Relaxed structures from a DFT study of interstitial H in a stack of amorphous SiO2 between Ru(0001) electrodes with 1.1 more O per nm²

They can include metastable forms and reference structures, such as a clean host or a free molecule. Learned potentials proposed many of the starting structures, and made any amorphous part.

A periodic cell (HO74Ru75Si36), relaxed in r2SCAN:
186
Lattice="9.7515 0 0 0.3751 9.7442 0 0.5397 -0.2174 29.5115" pbc="T T T"
Ru 9.433 0.483 0.049
Ru 2.26 1.184 -0.001
Ru 7.536 2.484 0.039
Ru 0.387 3.145 0.001
Ru 3.071 3.791 0.024
Ru 5.689 4.426 0.039
Ru 1.229 5.735 0.032
Ru 3.769 6.315 0.005
Ru 6.443 6.985 0.048
Ru 4.568 8.909 0.038
Ru 9.068 7.674 0.053
Ru 1.928 8.35 0.074
Ru 7.193 9.592 0.05
Ru 1.924 2.693 2.045
Ru 1.173 0.104 2.095
Ru 3.796 0.739 2.06
Ru 6.424 1.393 2.054
Ru 9.06 2.033 2.084
Ru 4.55 3.331 2.061
Ru 7.177 3.988 2.076
Ru 9.806 4.63 2.08
Ru 2.682 5.281 2.104
Ru 5.307 5.936 2.071
Ru 7.92 6.586 2.08
Ru 0.771 7.214 2.118
Ru 3.447 7.872 2.105
Ru 6.064 8.529 2.096
Ru 8.691 9.179 2.094
Ru 9.433 0.534 4.227
Ru 2.321 1.185 4.222
Ru 4.941 1.822 4.217
Ru 7.558 2.472 4.231
Ru 0.438 3.124 4.236
Ru 3.062 3.766 4.229
Ru 5.689 4.42 4.229
Ru 8.318 5.07 4.227
Ru 1.185 5.709 4.229
Ru 3.822 6.368 4.23
Ru 6.438 7.012 4.242
Ru 9.065 7.668 4.244
Ru 1.935 8.316 4.225
Ru 4.565 8.976 4.225
Ru 7.184 9.624 4.232
Ru 1.188 0.089 6.362
Ru 3.811 0.739 6.366
Ru 6.432 1.39 6.396
Ru 9.065 2.039 6.369
Ru 1.933 2.687 6.372
Ru 4.564 3.336 6.379
Ru 7.183 3.99 6.371
Ru 9.806 4.637 6.379
Ru 2.685 5.289 6.384
Ru 5.303 5.932 6.377
Ru 7.943 6.568 6.363
Ru 0.826 7.237 6.363
Ru 3.434 7.891 6.368
Ru 6.05 8.535 6.367
Ru 8.696 9.19 6.361
Ru 9.455 0.557 8.418
Ru 2.314 1.183 8.434
Ru 4.931 1.837 8.429
Ru 7.55 2.449 8.424
Ru 0.47 3.108 8.427
Ru 3.049 3.775 8.431
Ru 5.657 4.393 8.428
Ru 1.237 5.72 8.427
Ru 3.798 6.378 8.431
Ru 6.466 7.057 8.427
Ru 9.044 7.702 8.407
Ru 1.953 8.331 8.43
Ru 4.523 8.966 8.429
Ru 7.196 9.646 8.425
Ru 8.299 5.031 8.46
O 7.793 7.781 10.123
O 8.132 5.108 10.491
Si 8.097 6.557 11.143
O 9.557 6.832 11.896
O 6.914 6.65 12.288
O 5.563 8.948 12.653
O 2.723 0.601 12.85
O 4.295 6.599 12.998
Si 5.739 7.365 13.075
O 1.827 5.594 13.23
Si 0.734 6.838 13.172
Si 4.246 0.252 13.431
O 1.586 8.2 13.391
O 4.99 1.627 13.877
H 0.812 3.316 13.937
Si 3.344 5.636 13.874
O 4.101 4.193 13.998
Si 2.43 9.381 14.021
O 9.477 6.837 14.461
O 6.162 7.309 14.635
O 0.441 2.83 14.699
O 3.921 9.105 14.669
Si 4.445 2.842 14.815
O 7.96 4.52 14.753
O 1.183 0.43 15.171
O 3 2.359 15.376
O 3.024 6.169 15.379
Si 8.699 5.897 15.461
Si 8.968 3.614 15.627
Si 1.555 1.884 15.722
O 5.419 3.022 16.092
O 9.762 4.901 16.241
Si 6.272 7.283 16.221
O 7.734 6.622 16.499
O 8.559 2.48 16.688
O 6.276 8.781 16.798
O 5.109 6.387 16.917
Si 3.481 6.565 16.864
O 1.208 2.355 17.207
O 3.155 8.118 17.213
Si 5.628 2.743 17.692
O 6.328 1.306 17.977
Si 9.553 2.573 18.047
O 2.687 5.712 18.003
Si 6.226 9.532 18.226
O 6.609 3.845 18.315
O 4.181 2.837 18.402
O 9.189 4.007 18.69
Si 3.438 8.668 18.719
O 4.336 -0.105 18.762
O 2.167 9.534 19.126
O 9.602 1.48 19.214
Si 7.723 4.452 19.305
O 7.419 6.028 19.309
O 7.082 8.695 19.289
Si 2.834 6.005 19.624
O 3.741 7.369 19.662
Si 3.642 3.069 19.917
Si 1.207 0.993 20.02
O 2.238 2.255 20.084
Si 7.569 7.414 20.138
O 3.446 4.647 20.207
O 9.14 7.62 20.364
O 1.569 6.362 20.536
O 7.729 3.818 20.783
O 4.802 2.65 20.962
O 0.811 0.367 21.422
Si 10.061 6.826 21.429
O 6.8 7.234 21.544
O 9.377 5.479 22.003
Si 8.483 4.139 22.186
O 3.599 1.008 22.426
Si 4.653 2.237 22.523
O 10.25 7.875 22.641
O 9.394 2.889 22.679
Si 1.267 9.299 22.826
Si 6.692 7.874 23.037
O 7.745 9.136 23.073
O 5.989 1.622 23.171
O 5.208 8.48 23.184
O 7.321 4.366 23.261
O 2.696 8.715 23.258
O 4.12 3.485 23.403
Si 4.042 9.53 23.496
O 0.532 0.697 23.918
Si 6.931 0.632 24.046
Si 9.503 2.111 24.124
O 6.928 6.748 24.17
O 8.051 1.619 24.623
Si 7.041 5.188 24.628
O 3.774 0.542 24.908
Si 4.165 4.117 24.911
O 3.239 5.413 25.06
O 10.108 3.132 25.214
O 5.682 4.574 25.247
O 6.633 9.553 25.241
O 8.226 4.957 25.676
O 3.591 2.977 25.934
O 0.917 5.598 26.148
Si 9.633 4.351 26.237
Si 3.79 1.421 26.266
O 2.701 7.682 26.279
Si 2.461 6.059 26.352
Si 6.316 9.544 26.83
O 5.25 1.305 27.024
O 2.695 0.597 27.159
O 5.027 8.56 27.198
Si 3.315 8.655 27.471
O 7.676 9.229 27.557
O 9.481 3.758 27.728
O 3.019 5.461 27.757
Ru 5.45 1.638 29.5
Ru 8.854 4.828 29.507

A periodic cell (HO74Ru75Si36), relaxed in r2SCAN:
186
Lattice="9.7515 0 0 0.3751 9.7442 0 0.5397 -0.2174 29.5115" pbc="T T T"
Ru 8.268 5.025 0.048
Ru 9.389 0.464 0.122
Ru 2.219 1.164 0.061
Ru 4.862 1.832 0.052
Ru 7.49 2.469 0.113
Ru 0.333 3.131 0.066
Ru 3.023 3.784 0.094
Ru 5.645 4.413 0.118
Ru 1.185 5.719 0.101
Ru 3.72 6.303 0.085
Ru 6.396 6.967 0.128
Ru 9.023 7.659 0.129
Ru 1.894 8.345 0.132
Ru 4.53 8.897 0.11
Ru 7.146 9.578 0.131
Ru 3.748 0.723 2.132
Ru 6.373 1.375 2.132
Ru 1.874 2.675 2.113
Ru 4.501 3.312 2.136
Ru 7.131 3.971 2.149
Ru 9.753 4.614 2.149
Ru 1.129 0.086 2.162
Ru 9.009 2.017 2.161
Ru 2.632 5.26 2.18
Ru 5.259 5.917 2.153
Ru 7.874 6.563 2.156
Ru 0.727 7.2 2.187
Ru 3.396 7.86 2.175
Ru 6.017 8.51 2.177
Ru 8.64 9.164 2.172
Ru 9.385 0.514 4.304
Ru 2.277 1.163 4.309
Ru 4.888 1.802 4.307
Ru 7.497 2.443 4.322
Ru 0.386 3.104 4.309
Ru 3.016 3.741 4.312
Ru 5.63 4.39 4.316
Ru 8.263 5.045 4.303
Ru 1.131 5.691 4.298
Ru 3.769 6.348 4.307
Ru 6.381 6.994 4.319
Ru 9.015 7.648 4.317
Ru 1.884 8.3 4.301
Ru 4.51 8.963 4.312
Ru 7.125 9.612 4.321
Ru 7.892 6.541 6.434
Ru 0.773 7.21 6.432
Ru 8.634 9.172 6.445
Ru 1.136 0.067 6.452
Ru 3.767 0.73 6.488
Ru 6.356 1.376 6.523
Ru 9 2.022 6.459
Ru 1.875 2.668 6.452
Ru 4.511 3.294 6.511
Ru 7.133 3.964 6.462
Ru 9.753 4.614 6.451
Ru 2.626 5.26 6.474
Ru 5.242 5.899 6.465
Ru 3.378 7.867 6.461
Ru 5.993 8.514 6.454
Ru 9.396 0.538 8.491
Ru 2.217 1.137 8.517
Ru 7.538 2.43 8.523
Ru 0.379 3.1 8.509
Ru 2.976 3.784 8.519
Ru 5.614 4.401 8.531
Ru 8.227 5.028 8.545
Ru 1.162 5.689 8.511
Ru 3.732 6.343 8.508
Ru 6.398 7.029 8.485
Ru 8.987 7.686 8.473
Ru 1.883 8.297 8.503
Ru 4.436 8.922 8.523
Ru 7.181 9.587 8.522
Ru 4.841 1.764 8.679
O 7.693 7.913 10.121
O 7.654 5.288 10.459
O 4.612 1.434 10.706
Si 7.939 6.692 11.211
O 9.5 6.745 11.693
Si 4.341 0.888 12.195
O 5.369 9.132 12.349
O 6.904 6.956 12.428
O 2.744 0.708 12.511
H 9.997 0.867 12.574
O 4.295 6.703 12.89
Si 0.763 6.921 12.942
O 1.57 8.315 12.896
O 1.874 5.722 12.991
Si 5.583 7.685 13.026
Si 1.375 0.157 13.183
O 4.94 1.891 13.376
Si 3.317 5.745 13.767
O 4.064 4.32 13.988
O 9.539 6.939 14.242
O 8.194 4.484 14.41
O 0.662 2.863 14.572
Si 4.487 2.865 14.604
O 5.81 7.88 14.605
O 1.398 0.421 14.813
Si 8.763 5.882 15.156
O 2.933 6.368 15.225
O 3.183 2.239 15.295
Si 9.224 3.618 15.351
Si 1.644 1.895 15.458
O 5.548 2.962 15.866
O 7.626 6.583 16.021
O 9.808 5.003 16.058
Si 6.222 7.359 16.061
O 8.653 2.61 16.517
O 5.084 6.376 16.688
Si 3.472 6.669 16.703
O 6.408 8.69 16.919
O 1.314 2.225 17.032
O 3.317 8.244 17.092
Si 5.767 2.761 17.481
Si 9.674 2.604 17.828
O 6.447 1.325 17.863
O 2.675 5.848 17.871
O 6.724 3.874 18.159
Si 6.332 9.584 18.238
O 4.344 2.863 18.267
O 9.322 4.036 18.551
Si 3.551 8.735 18.625
O 4.433 -0.023 18.76
O 9.701 1.551 19.068
Si 7.852 4.492 19.127
O 2.246 9.529 19.074
O 7.488 6.079 19.175
O 7.162 8.805 19.379
Si 2.918 6.059 19.486
O 3.848 7.406 19.538
Si 3.763 3.1 19.756
Si 1.288 1.055 19.87
O 2.368 2.279 19.944
O 3.553 4.685 20.013
Si 7.653 7.433 20.059
O 9.236 7.593 20.249
O 1.707 6.391 20.495
O 7.859 3.922 20.658
O 4.852 2.7 20.912
O 0.899 0.491 21.324
Si 10.17 6.86 21.334
O 6.925 7.23 21.506
O 9.495 5.536 21.985
Si 8.563 4.214 22.083
O 3.629 1.078 22.444
Si 4.69 2.298 22.463
O 10.311 7.965 22.512
O 9.44 2.965 22.656
Si 1.33 9.384 22.695
Si 6.751 7.89 22.973
O 5.271 8.524 23.14
O 7.779 9.167 23.084
O 5.993 1.663 23.186
O 7.381 4.428 23.163
O 2.737 8.77 23.196
O 4.15 3.543 23.367
Si 4.09 9.561 23.454
O 0.571 0.746 23.833
Si 6.957 0.669 24.032
Si 9.538 2.149 24.066
O 6.951 6.78 24.143
Si 7.095 5.208 24.546
O 8.09 1.655 24.588
O 3.805 0.478 24.936
Si 4.228 4.118 24.883
O 10.13 3.118 25.235
O 5.75 4.571 25.194
O 3.301 5.403 25.15
O 6.318 -0.129 25.285
O 8.267 4.974 25.628
O 3.658 2.958 25.904
Si 9.632 4.332 26.238
O 0.954 5.558 26.232
Si 3.811 1.403 26.253
Si 2.493 6.018 26.421
O 2.72 7.646 26.384
Si 5.962 -0.182 26.852
O 5.24 1.3 27.098
O 2.719 0.598 27.195
O 5.057 8.563 27.271
Si 3.345 8.667 27.514
O 7.665 9.252 27.65
O 9.432 3.776 27.76
O 3.021 5.429 27.861

A periodic cell (HO74Ru75Si36), relaxed in r2SCAN:
186
Lattice="9.7515 0 0 0.3751 9.7442 0 0.5397 -0.2174 29.5115" pbc="T T T"
Ru 2.257 1.187 0.007
Ru 7.535 2.489 0.046
Ru 0.382 3.15 0.007
Ru 3.066 3.799 0.031
Ru 5.687 4.432 0.047
Ru 8.312 5.05 0.002
Ru 1.226 5.74 0.042
Ru 3.764 6.322 0.016
Ru 4.566 8.913 0.049
Ru 9.43 0.486 0.058
Ru 6.439 6.99 0.057
Ru 9.066 7.678 0.062
Ru 1.926 8.356 0.085
Ru 7.19 9.597 0.063
Ru 1.17 0.109 2.104
Ru 3.793 0.744 2.069
Ru 6.42 1.398 2.063
Ru 9.058 2.037 2.092
Ru 1.922 2.697 2.053
Ru 4.547 3.336 2.069
Ru 7.174 3.994 2.083
Ru 9.803 4.635 2.088
Ru 2.679 5.286 2.113
Ru 5.303 5.941 2.079
Ru 7.917 6.591 2.088
Ru 0.767 7.219 2.127
Ru 3.443 7.877 2.115
Ru 6.061 8.533 2.106
Ru 8.689 9.184 2.103
Ru 9.429 0.538 4.238
Ru 2.317 1.19 4.233
Ru 4.937 1.827 4.226
Ru 7.555 2.475 4.239
Ru 0.435 3.127 4.243
Ru 3.058 3.77 4.237
Ru 5.684 4.425 4.237
Ru 8.315 5.074 4.234
Ru 1.182 5.714 4.239
Ru 3.818 6.373 4.241
Ru 1.931 8.32 4.237
Ru 4.561 8.981 4.236
Ru 7.181 9.629 4.241
Ru 6.434 7.016 4.25
Ru 9.062 7.673 4.254
Ru 1.183 0.093 6.374
Ru 3.806 0.742 6.377
Ru 6.428 1.394 6.404
Ru 9.061 2.044 6.378
Ru 1.928 2.692 6.383
Ru 4.559 3.341 6.388
Ru 7.178 3.992 6.375
Ru 9.805 4.639 6.385
Ru 2.682 5.293 6.395
Ru 5.299 5.937 6.387
Ru 7.94 6.574 6.372
Ru 0.822 7.242 6.374
Ru 3.43 7.895 6.378
Ru 6.046 8.539 6.376
Ru 8.692 9.193 6.374
Ru 9.454 0.554 8.431
Ru 2.307 1.183 8.446
Ru 4.928 1.839 8.436
Ru 7.541 2.452 8.431
Ru 0.467 3.113 8.437
Ru 3.043 3.779 8.44
Ru 5.655 4.394 8.436
Ru 1.234 5.726 8.438
Ru 3.791 6.384 8.444
Ru 6.463 7.062 8.435
Ru 9.042 7.703 8.424
Ru 1.946 8.336 8.447
Ru 4.518 8.969 8.441
Ru 7.187 9.652 8.432
Ru 8.292 5.03 8.45
O 7.792 7.743 10.144
O 8.074 5.051 10.47
Si 8.063 6.491 11.134
O 9.544 6.728 11.884
H 1.686 8.529 12.069
O 6.941 6.602 12.317
O 5.57 8.9 12.591
O 2.759 0.591 12.743
O 4.364 6.528 13.032
O 1.55 8.312 13.025
Si 0.717 6.734 13.145
Si 5.775 7.339 13.095
O 1.913 5.663 13.184
Si 4.275 0.217 13.369
O 4.997 1.573 13.87
Si 3.389 5.588 13.909
O 4.057 4.117 14.045
Si 2.435 9.479 13.958
O 9.643 6.932 14.512
O 6.211 7.406 14.64
O 3.876 9.042 14.566
O 0.465 2.835 14.702
O 8.09 4.633 14.728
Si 4.403 2.752 14.851
O 1.116 0.398 15.062
O 3 2.166 15.385
O 3.052 6.183 15.38
Si 8.821 5.941 15.497
Si 1.449 1.922 15.625
Si 9.104 3.64 15.553
O 5.404 2.972 16.099
Si 6.34 7.319 16.228
O 9.861 4.946 16.262
O 7.828 6.715 16.477
O 8.525 2.617 16.692
O 6.289 8.803 16.833
O 5.173 6.389 16.877
Si 3.543 6.574 16.864
O 1.191 2.274 17.185
O 3.221 8.129 17.205
Si 5.648 2.747 17.702
O 6.358 1.321 18.02
Si 9.549 2.599 18.009
O 2.752 5.721 18.001
O 6.605 3.87 18.325
Si 6.239 9.554 18.262
O 4.199 2.844 18.411
O 9.216 4.026 18.715
Si 3.454 8.688 18.72
O 4.346 -0.079 18.79
O 2.165 9.537 19.107
O 9.593 1.51 19.202
Si 7.743 4.463 19.297
O 7.425 6.043 19.303
O 7.083 8.708 19.327
Si 2.863 6.016 19.624
O 3.761 7.388 19.665
Si 3.647 3.073 19.916
Si 1.198 1.009 19.986
O 2.248 2.256 20.082
Si 7.578 7.415 20.146
O 3.453 4.653 20.218
O 9.15 7.621 20.365
O 1.592 6.382 20.527
O 7.727 3.848 20.79
O 4.805 2.656 20.971
O 0.821 0.374 21.4
Si 10.081 6.832 21.421
O 6.824 7.222 21.563
O 9.41 5.483 22.008
Si 8.497 4.155 22.181
O 3.605 1.024 22.453
Si 4.662 2.248 22.528
O 10.264 7.886 22.633
O 9.398 2.899 22.681
Si 1.279 9.312 22.801
Si 6.703 7.874 23.047
O 7.753 9.139 23.088
O 5.995 1.633 23.188
O 5.22 8.489 23.191
O 7.347 4.383 23.274
O 2.704 8.724 23.255
O 4.133 3.496 23.415
Si 4.049 9.534 23.503
O 0.545 0.706 23.904
Si 6.941 0.639 24.052
Si 9.512 2.116 24.117
O 6.93 6.759 24.196
O 8.065 1.62 24.632
Si 7.056 5.196 24.639
O 3.777 0.524 24.932
Si 4.184 4.119 24.921
O 3.258 5.416 25.083
O 10.113 3.13 25.222
O 6.267 -0.178 25.257
O 5.7 4.573 25.262
O 8.235 4.966 25.7
O 3.605 2.977 25.944
Si 9.639 4.345 26.245
O 0.931 5.588 26.174
Si 3.796 1.421 26.274
O 2.706 7.679 26.299
Si 2.473 6.055 26.367
Si 5.946 -0.196 26.839
O 5.251 1.306 27.05
O 2.702 0.603 27.18
O 5.033 8.563 27.219
Si 3.32 8.66 27.481
O 7.677 9.227 27.575
O 9.483 3.753 27.741
O 3.03 5.462 27.779
Ru 5.446 1.641 29.506

A periodic cell (HO74Ru75Si36), relaxed in r2SCAN:
186
Lattice="9.7515 0 0 0.3751 9.7442 0 0.5397 -0.2174 29.5115" pbc="T T T"
Ru 9.449 0.498 0.046
Ru 2.272 1.197 -0.003
Ru 7.557 2.511 0.032
Ru 3.082 3.821 0.014
Ru 5.705 4.447 0.033
Ru 1.241 5.755 0.034
Ru 3.776 6.34 0.006
Ru 6.458 7.007 0.046
Ru 4.581 8.927 0.04
Ru 9.083 7.692 0.051
Ru 1.944 8.371 0.084
Ru 7.206 9.61 0.055
Ru 6.437 1.416 2.047
Ru 1.94 2.713 2.041
Ru 1.187 0.127 2.093
Ru 3.812 0.762 2.055
Ru 9.077 2.053 2.081
Ru 4.565 3.352 2.051
Ru 7.19 4.01 2.069
Ru 9.819 4.649 2.078
Ru 2.698 5.3 2.099
Ru 5.323 5.955 2.066
Ru 7.936 6.607 2.078
Ru 0.785 7.234 2.115
Ru 3.461 7.892 2.104
Ru 6.081 8.55 2.095
Ru 8.706 9.201 2.092
Ru 9.449 0.553 4.23
Ru 2.338 1.206 4.222
Ru 4.956 1.845 4.207
Ru 7.574 2.492 4.23
Ru 0.453 3.143 4.235
Ru 3.078 3.785 4.226
Ru 5.703 4.44 4.223
Ru 8.332 5.088 4.218
Ru 1.202 5.729 4.222
Ru 3.838 6.389 4.225
Ru 6.453 7.035 4.239
Ru 9.083 7.689 4.239
Ru 1.95 8.338 4.226
Ru 4.579 8.997 4.217
Ru 7.201 9.648 4.227
Ru 1.204 0.109 6.365
Ru 3.835 0.758 6.361
Ru 6.446 1.411 6.395
Ru 9.08 2.061 6.373
Ru 1.949 2.712 6.373
Ru 4.582 3.355 6.378
Ru 7.202 4.011 6.366
Ru 9.824 4.667 6.369
Ru 2.702 5.311 6.381
Ru 5.319 5.954 6.369
Ru 7.964 6.586 6.362
Ru 0.845 7.255 6.36
Ru 3.451 7.913 6.365
Ru 6.066 8.562 6.37
Ru 8.704 9.206 6.355
Ru 9.461 0.567 8.427
Ru 2.342 1.201 8.443
Ru 4.95 1.862 8.423
Ru 7.551 2.477 8.421
Ru 0.482 3.144 8.435
Ru 3.078 3.806 8.422
Ru 5.679 4.412 8.421
Ru 8.312 5.062 8.445
Ru 1.255 5.743 8.425
Ru 3.814 6.401 8.421
Ru 6.488 7.085 8.42
Ru 9.058 7.722 8.402
Ru 1.976 8.341 8.424
Ru 4.537 8.987 8.426
Ru 7.213 9.662 8.428
H 0.833 1.634 9.535
O 7.796 7.803 10.082
O 8.09 5.168 10.416
Si 8.078 6.593 11.164
O 9.536 6.839 11.869
O 6.853 6.664 12.224
O 5.5 8.914 12.635
O 2.676 0.544 12.879
O 4.288 6.519 12.999
Si 5.689 7.341 13.09
O 1.817 5.614 13.156
Si 0.697 6.811 13.193
O 1.51 8.192 13.401
Si 4.19 0.203 13.464
O 4.941 1.575 13.898
Si 3.291 5.574 13.868
O 4.026 4.126 14.004
Si 2.376 9.344 14.076
O 9.402 6.752 14.43
O 6.171 7.294 14.62
O 0.395 2.707 14.738
O 3.89 9.011 14.667
O 7.946 4.432 14.757
Si 4.363 2.781 14.85
O 1.181 0.347 15.253
O 2.971 2.254 15.447
O 2.966 6.134 15.361
Si 8.673 5.782 15.462
Si 9.019 3.5 15.569
Si 1.444 1.889 15.688
O 5.382 3.008 16.093
O 9.752 4.836 16.239
Si 6.264 7.227 16.213
O 7.705 6.543 16.489
O 8.479 2.511 16.761
Si 3.442 6.525 16.84
O 6.266 8.718 16.812
O 5.069 6.347 16.877
O 1.177 2.296 17.245
O 3.109 8.072 17.206
Si 5.613 2.723 17.681
O 6.287 1.273 17.972
Si 9.526 2.575 18.043
O 2.67 5.669 17.997
Si 6.188 9.503 18.216
O 4.168 2.816 18.407
O 6.567 3.82 18.362
O 9.182 4.006 18.745
Si 3.391 8.642 18.699
O 4.669 9.604 18.746
O 2.124 9.506 19.127
O 9.567 1.501 19.257
Si 7.707 4.436 19.307
O 7.388 6.016 19.325
O 7.031 8.689 19.318
Si 2.803 5.977 19.607
O 3.692 7.351 19.663
Si 3.625 3.055 19.905
Si 1.181 0.99 19.998
O 2.243 2.223 20.111
Si 7.535 7.403 20.136
O 3.417 4.629 20.221
O 9.101 7.623 20.392
O 1.529 6.327 20.521
O 7.692 3.838 20.816
O 4.788 2.648 20.971
O 0.827 0.368 21.43
Si 10.046 6.821 21.423
O 6.776 7.22 21.562
O 9.361 5.494 22.052
Si 8.477 4.146 22.189
O 3.592 1.025 22.485
Si 4.657 2.244 22.52
O 10.27 7.868 22.64
O 9.399 2.899 22.69
Si 1.276 9.297 22.814
Si 6.692 7.863 23.04
O 7.749 9.123 23.094
O 5.988 1.621 23.182
O 5.217 8.486 23.236
O 7.339 4.345 23.31
O 2.697 8.718 23.305
O 4.148 3.49 23.431
Si 4.043 9.53 23.521
O 0.534 0.692 23.925
Si 6.941 0.634 24.038
Si 9.507 2.105 24.113
O 6.934 6.751 24.197
O 8.057 1.617 24.632
Si 7.057 5.193 24.647
Si 4.196 4.119 24.924
O 3.782 0.517 24.962
O 3.256 5.409 25.09
O 10.104 3.117 25.237
O 6.272 -0.166 25.264
O 5.7 4.587 25.294
O 8.234 4.973 25.723
O 3.618 2.986 25.968
Si 9.633 4.334 26.245
O 0.938 5.57 26.213
Si 3.807 1.43 26.282
O 2.712 7.672 26.315
Si 2.479 6.046 26.37
Si 5.959 -0.19 26.834
O 5.26 1.308 27.077
O 2.717 0.612 27.206
O 5.046 8.568 27.235
Si 3.333 8.664 27.475
O 7.685 9.224 27.58
O 9.476 3.741 27.753
O 3.051 5.462 27.789
Ru 5.461 1.652 29.487
Ru 0.934 2.946 29.508
Ru 8.868 4.847 29.504

A periodic cell (HO74Ru75Si36), relaxed in r2SCAN:
186
Lattice="9.7515 0 0 0.3751 9.7442 0 0.5397 -0.2174 29.5115" pbc="T T T"
Ru 9.438 0.505 0.042
Ru 7.553 2.516 0.025
Ru 3.074 3.826 0.008
Ru 5.697 4.455 0.028
Ru 1.235 5.762 0.028
Ru 3.77 6.346 0.001
Ru 6.45 7.015 0.04
Ru 9.077 7.701 0.048
Ru 4.573 8.932 0.035
Ru 1.934 8.378 0.076
Ru 7.2 9.619 0.053
Ru 3.805 0.769 2.047
Ru 6.431 1.423 2.046
Ru 1.935 2.722 2.033
Ru 4.557 3.359 2.045
Ru 1.18 0.133 2.088
Ru 9.066 2.06 2.075
Ru 7.182 4.017 2.067
Ru 9.813 4.658 2.071
Ru 2.689 5.307 2.095
Ru 5.316 5.963 2.059
Ru 7.929 6.614 2.071
Ru 0.777 7.24 2.109
Ru 3.453 7.9 2.099
Ru 6.073 8.557 2.091
Ru 8.698 9.21 2.089
Ru 9.443 0.563 4.223
Ru 2.329 1.216 4.209
Ru 4.95 1.853 4.211
Ru 7.567 2.502 4.226
Ru 0.448 3.151 4.228
Ru 3.072 3.793 4.216
Ru 5.693 4.447 4.214
Ru 8.329 5.097 4.213
Ru 1.193 5.739 4.221
Ru 3.832 6.399 4.22
Ru 6.447 7.042 4.231
Ru 9.075 7.698 4.238
Ru 1.941 8.344 4.212
Ru 4.575 9.008 4.215
Ru 7.192 9.652 4.228
Ru 1.205 0.116 6.349
Ru 3.816 0.77 6.363
Ru 6.44 1.419 6.393
Ru 9.074 2.071 6.368
Ru 1.941 2.716 6.363
Ru 4.574 3.367 6.372
Ru 7.185 4.031 6.351
Ru 9.815 4.666 6.367
Ru 2.697 5.32 6.376
Ru 5.313 5.961 6.369
Ru 7.952 6.595 6.355
Ru 0.837 7.269 6.354
Ru 3.44 7.924 6.364
Ru 6.053 8.559 6.362
Ru 8.706 9.217 6.359
Ru 9.47 0.585 8.424
Ru 2.321 1.217 8.423
Ru 4.927 1.872 8.418
Ru 7.551 2.488 8.425
Ru 0.492 3.15 8.418
Ru 3.062 3.804 8.415
Ru 5.666 4.427 8.419
Ru 8.308 5.068 8.438
Ru 1.243 5.754 8.415
Ru 3.806 6.41 8.418
Ru 6.483 7.088 8.423
Ru 9.051 7.721 8.399
Ru 1.958 8.36 8.422
Ru 4.53 9.001 8.422
Ru 7.19 9.669 8.426
H 7.965 1.045 9.522
O 7.799 7.769 10.08
O 8.122 5.142 10.416
Si 8.094 6.566 11.164
O 9.55 6.83 11.868
O 6.869 6.639 12.225
O 5.528 8.904 12.633
O 2.704 0.539 12.865
O 4.305 6.517 12.995
Si 5.71 7.33 13.087
O 1.833 5.613 13.156
Si 0.715 6.811 13.189
O 1.529 8.192 13.389
Si 4.216 0.197 13.457
O 4.965 1.569 13.892
Si 3.31 5.569 13.864
O 4.044 4.12 13.995
Si 2.398 9.343 14.063
O 9.423 6.762 14.43
O 6.189 7.282 14.618
O 0.421 2.715 14.728
O 7.971 4.44 14.748
O 3.909 9.009 14.659
Si 4.384 2.777 14.842
O 1.2 0.35 15.236
O 2.994 2.25 15.442
O 2.99 6.127 15.359
Si 8.695 5.788 15.459
Si 9.044 3.507 15.559
Si 1.465 1.89 15.678
O 5.404 3.009 16.084
O 9.776 4.841 16.232
Si 6.284 7.226 16.211
O 7.727 6.546 16.488
O 8.501 2.517 16.749
Si 3.462 6.525 16.838
O 6.287 8.721 16.803
O 5.089 6.351 16.881
O 1.197 2.297 17.235
O 3.124 8.072 17.199
Si 5.633 2.727 17.672
O 6.305 1.276 17.965
Si 9.546 2.58 18.033
O 2.687 5.671 17.995
Si 6.205 9.506 18.207
O 4.189 2.824 18.401
O 6.589 3.823 18.351
O 4.31 -0.136 18.734
O 9.202 4.011 18.735
Si 3.407 8.646 18.69
O 2.14 9.511 19.119
O 9.585 1.507 19.247
Si 7.727 4.44 19.297
O 7.406 6.019 19.318
O 7.044 8.692 19.312
Si 2.82 5.981 19.604
O 3.708 7.356 19.657
Si 3.643 3.06 19.898
Si 1.199 0.995 19.989
O 2.261 2.228 20.102
Si 7.551 7.407 20.128
O 3.435 4.634 20.218
O 9.117 7.627 20.383
O 1.546 6.332 20.519
O 7.71 3.84 20.806
O 4.805 2.653 20.966
O 0.842 0.374 21.421
Si 10.06 6.825 21.416
O 6.793 7.224 21.555
O 9.373 5.499 22.046
Si 8.488 4.151 22.182
O 3.603 1.028 22.476
Si 4.667 2.248 22.514
O 10.28 7.874 22.633
O 9.409 2.905 22.689
Si 1.287 9.302 22.805
Si 6.703 7.868 23.033
O 7.76 9.128 23.091
O 5.998 1.626 23.179
O 5.228 8.491 23.227
O 7.346 4.351 23.298
O 2.707 8.722 23.297
O 4.153 3.492 23.425
Si 4.053 9.535 23.513
O 0.544 0.696 23.918
Si 6.949 0.639 24.035
Si 9.517 2.108 24.109
O 6.943 6.756 24.191
O 8.067 1.62 24.629
Si 7.063 5.197 24.637
Si 4.2 4.123 24.917
O 3.79 0.522 24.955
O 3.257 5.411 25.085
O 10.112 3.118 25.235
O 6.278 -0.161 25.26
O 5.704 4.594 25.284
O 8.238 4.972 25.714
O 3.626 2.99 25.963
Si 9.635 4.334 26.241
O 0.939 5.571 26.21
Si 3.811 1.433 26.276
O 2.708 7.675 26.308
Si 2.48 6.049 26.364
Si 5.957 -0.192 26.829
O 5.262 1.307 27.076
O 2.716 0.616 27.196
O 5.041 8.569 27.227
Si 3.329 8.669 27.468
O 7.678 9.212 27.579
O 9.471 3.741 27.749
O 3.051 5.468 27.785
Ru 2.808 0.987 29.503
Ru 5.45 1.659 29.481
Ru 0.928 2.957 29.504
Ru 8.86 4.853 29.5
